Relaxed structures from a DFT study of these cases:
- aniline adsorbed on hydroxylated wurtzite ZnO(0001), with 5.6 bridging OH per nm²
- the reaction aniline → NHPh* + H* (by N-H scission) on hydroxylated wurtzite ZnO(0001), with 5.6 bridging OH per nm²
- the reaction OH* + aniline → NHPh* + H2O on hydroxylated wurtzite ZnO(0001), with 5.6 bridging OH per nm²

They can include metastable forms and reference structures, such as a clean host or a free molecule. Learned potentials proposed many of the starting structures, and made any amorphous part.

A slab (H12O54Zn48), relaxed in r2SCAN+rVV10 with the first 54 atoms held:
114
Lattice="11.174 0 0 -5.587 9.677 0 0 0 32.5" pbc="T T F"
H 0.863 1.576 6
H 6.45 1.576 6
H 0.863 4.802 6
H 6.45 4.802 6
H 0.863 8.027 6
H 6.45 8.027 6
O 0.86 1.577 6.964
O 6.447 1.577 6.964
O 3.672 3.197 6.997
O 9.259 3.197 6.997
O 0.86 4.803 6.964
O 6.447 4.803 6.964
O -1.915 6.423 6.997
O 3.672 6.423 6.997
O 0.86 8.028 6.964
O 6.447 8.029 6.964
O -1.915 9.648 6.997
O 3.672 9.648 6.997
Zn 4.475 1.585 7.592
Zn 10.062 1.585 7.592
Zn 1.898 3.19 7.626
Zn 7.486 3.19 7.626
Zn -1.112 4.81 7.592
Zn 4.475 4.81 7.592
Zn -3.688 6.416 7.626
Zn 1.898 6.416 7.626
Zn -1.112 8.036 7.592
Zn 4.475 8.036 7.592
Zn -3.688 9.642 7.626
Zn 1.898 9.642 7.626
O 4.606 1.587 9.586
O 10.193 1.587 9.586
O 1.752 3.179 9.559
O 7.339 3.179 9.559
O -0.981 4.812 9.586
O 4.606 4.812 9.586
O 1.752 6.405 9.559
O 7.339 6.405 9.559
O -0.981 8.038 9.586
O 4.606 8.038 9.586
O -3.836 9.63 9.559
O 1.752 9.63 9.559
Zn 3.638 3.2 10.166
Zn 9.225 3.2 10.166
Zn -1.949 6.425 10.166
Zn 3.638 6.425 10.166
Zn -1.949 9.651 10.166
Zn 3.638 9.651 10.166
Zn 0.864 1.565 10.272
Zn 6.451 1.565 10.272
Zn 0.864 4.791 10.272
Zn 6.451 4.79 10.272
Zn 0.864 8.016 10.272
Zn 6.451 8.016 10.272
O 9.202 3.184 12.123
O -1.953 6.439 12.124
O 3.634 6.398 12.124
O 3.614 9.653 12.123
O 0.786 1.575 12.218
O 3.62 3.217 12.197
O 0.869 4.788 12.192
O 6.476 4.862 12.217
O 0.888 7.965 12.217
O 6.456 8.039 12.192
O -1.967 9.621 12.197
O 6.465 1.575 12.257
Zn 4.557 1.58 12.691
Zn -1.031 4.806 12.724
Zn 4.556 8.031 12.724
Zn 4.612 4.866 12.824
Zn -0.976 7.971 12.824
Zn 10.072 1.58 12.879
Zn 1.714 3.17 12.864
Zn 7.406 3.266 12.861
Zn 1.83 6.351 12.917
Zn 7.417 6.476 12.917
Zn 1.819 9.561 12.861
Zn -3.873 9.656 12.864
O -1.022 4.803 14.624
O 4.565 8.03 14.624
O 1.75 0.054 14.839
O 4.568 1.578 14.786
O 9.911 1.579 14.817
O 1.751 3.099 14.838
O 7.305 3.264 14.833
O 4.671 4.795 14.806
O 1.905 6.195 14.847
O -3.682 6.635 14.846
O -0.916 8.04 14.806
O 1.72 9.567 14.833
Zn 6.495 1.576 14.966
Zn 3.616 3.255 14.975
Zn -1.971 9.58 14.975
Zn 9.234 3.323 15.548
Zn 0.72 4.738 15.541
Zn 6.307 8.092 15.542
Zn 3.647 9.51 15.549
Zn 0.59 1.577 15.611
Zn 6.56 5.022 15.618
Zn -1.832 6.343 15.55
Zn 3.755 6.49 15.55
Zn 0.972 7.809 15.618
O -0.097 3.207 16.753
O 8.309 4.794 16.762
O -0.108 6.415 16.757
O 5.481 6.419 16.757
O 2.722 8.036 16.762
O 5.488 9.627 16.752
H -0.136 3.244 17.711
H 8.358 4.812 17.72
H -0.123 6.366 17.716
H 5.466 6.47 17.715
H 2.77 8.016 17.72
H 5.447 9.592 17.711

A slab (C6H17NO53Zn48), relaxed in r2SCAN+rVV10 with the first 54 atoms held:
125
Lattice="11.174 0 0 -5.587 9.677 0 0 0 32.5" pbc="T T F"
H 0.863 1.576 6
H 6.45 1.576 6
H 0.863 4.802 6
H 6.45 4.802 6
H 0.863 8.027 6
H 6.45 8.027 6
O 0.86 1.577 6.964
O 6.447 1.577 6.964
O 3.672 3.197 6.997
O 9.259 3.197 6.997
O 0.86 4.803 6.964
O 6.447 4.803 6.964
O -1.915 6.423 6.997
O 3.672 6.423 6.997
O 0.86 8.028 6.964
O 6.447 8.029 6.964
O -1.915 9.648 6.997
O 3.672 9.648 6.997
Zn 4.475 1.585 7.592
Zn 10.062 1.585 7.592
Zn 1.898 3.19 7.626
Zn 7.486 3.19 7.626
Zn -1.112 4.81 7.592
Zn 4.475 4.81 7.592
Zn -3.688 6.416 7.626
Zn 1.898 6.416 7.626
Zn -1.112 8.036 7.592
Zn 4.475 8.036 7.592
Zn -3.688 9.642 7.626
Zn 1.898 9.642 7.626
O 4.606 1.587 9.586
O 10.193 1.587 9.586
O 1.752 3.179 9.559
O 7.339 3.179 9.559
O -0.981 4.812 9.586
O 4.606 4.812 9.586
O 1.752 6.405 9.559
O 7.339 6.405 9.559
O -0.981 8.038 9.586
O 4.606 8.038 9.586
O -3.836 9.63 9.559
O 1.752 9.63 9.559
Zn 3.638 3.2 10.166
Zn 9.225 3.2 10.166
Zn -1.949 6.425 10.166
Zn 3.638 6.425 10.166
Zn -1.949 9.651 10.166
Zn 3.638 9.651 10.166
Zn 0.864 1.565 10.272
Zn 6.451 1.565 10.272
Zn 0.864 4.791 10.272
Zn 6.451 4.79 10.272
Zn 0.864 8.016 10.272
Zn 6.451 8.016 10.272
O 9.198 3.213 12.106
O -1.974 6.447 12.131
O 3.634 6.368 12.144
O 3.601 9.663 12.14
O 6.471 1.537 12.221
O 0.828 1.583 12.218
O 3.622 3.197 12.16
O 0.873 4.786 12.214
O 6.477 4.84 12.215
O 0.882 7.98 12.245
O 6.456 8.043 12.208
O -2.006 9.662 12.152
Zn 4.577 1.579 12.731
Zn -1.039 4.814 12.725
Zn 4.55 8.028 12.677
Zn -1.036 8.05 12.732
Zn 10.109 1.62 12.795
Zn 4.61 4.782 12.802
Zn 1.771 3.169 12.894
Zn 7.385 3.2 12.856
Zn 1.823 6.355 12.907
Zn 7.387 6.453 12.92
Zn 1.795 9.6 12.911
Zn -3.853 9.66 12.913
O -1.04 4.881 14.641
O 4.491 8.013 14.597
O 4.617 1.565 14.7
O 9.997 1.684 14.725
O -1.036 8.144 14.695
O 7.34 3.188 14.769
O 4.695 4.701 14.782
O 1.691 0.038 14.897
O 1.791 3.146 14.866
O 1.897 6.269 14.916
O -3.746 6.597 14.886
O 1.781 9.49 14.938
Zn 3.576 0.037 15.237
Zn 3.664 3.154 15.265
Zn 3.709 9.65 15.321
Zn 6.513 1.547 15.393
Zn 3.809 6.357 15.352
Zn -1.864 6.466 15.386
Zn 0.787 7.844 15.384
Zn 0.71 4.74 15.523
Zn 0.611 1.629 15.625
Zn 9.192 3.364 15.553
Zn 6.555 4.916 15.6
Zn 6.232 8.083 15.552
O -0.173 3.281 16.723
O 5.331 6.463 16.727
O -0.212 6.592 16.707
O 5.229 9.61 16.706
O 8.017 4.445 16.905
N 6.252 1.817 17.354
H 6.608 2.762 17.506
H -0.702 9.268 17.523
C 4.267 0.482 17.599
C 4.931 1.754 17.588
H 5.056 9.538 17.649
H -0.286 3.346 17.675
H 8.293 4.971 17.66
H 5.222 6.546 17.678
H -0.227 6.679 17.664
C 4.091 2.899 17.767
H 4.557 3.882 17.79
C 2.915 0.377 17.899
H -3.125 9.068 17.963
C 2.129 1.51 18.13
C 2.737 2.76 18.065
H 2.143 3.653 18.234
H 1.082 1.413 18.374
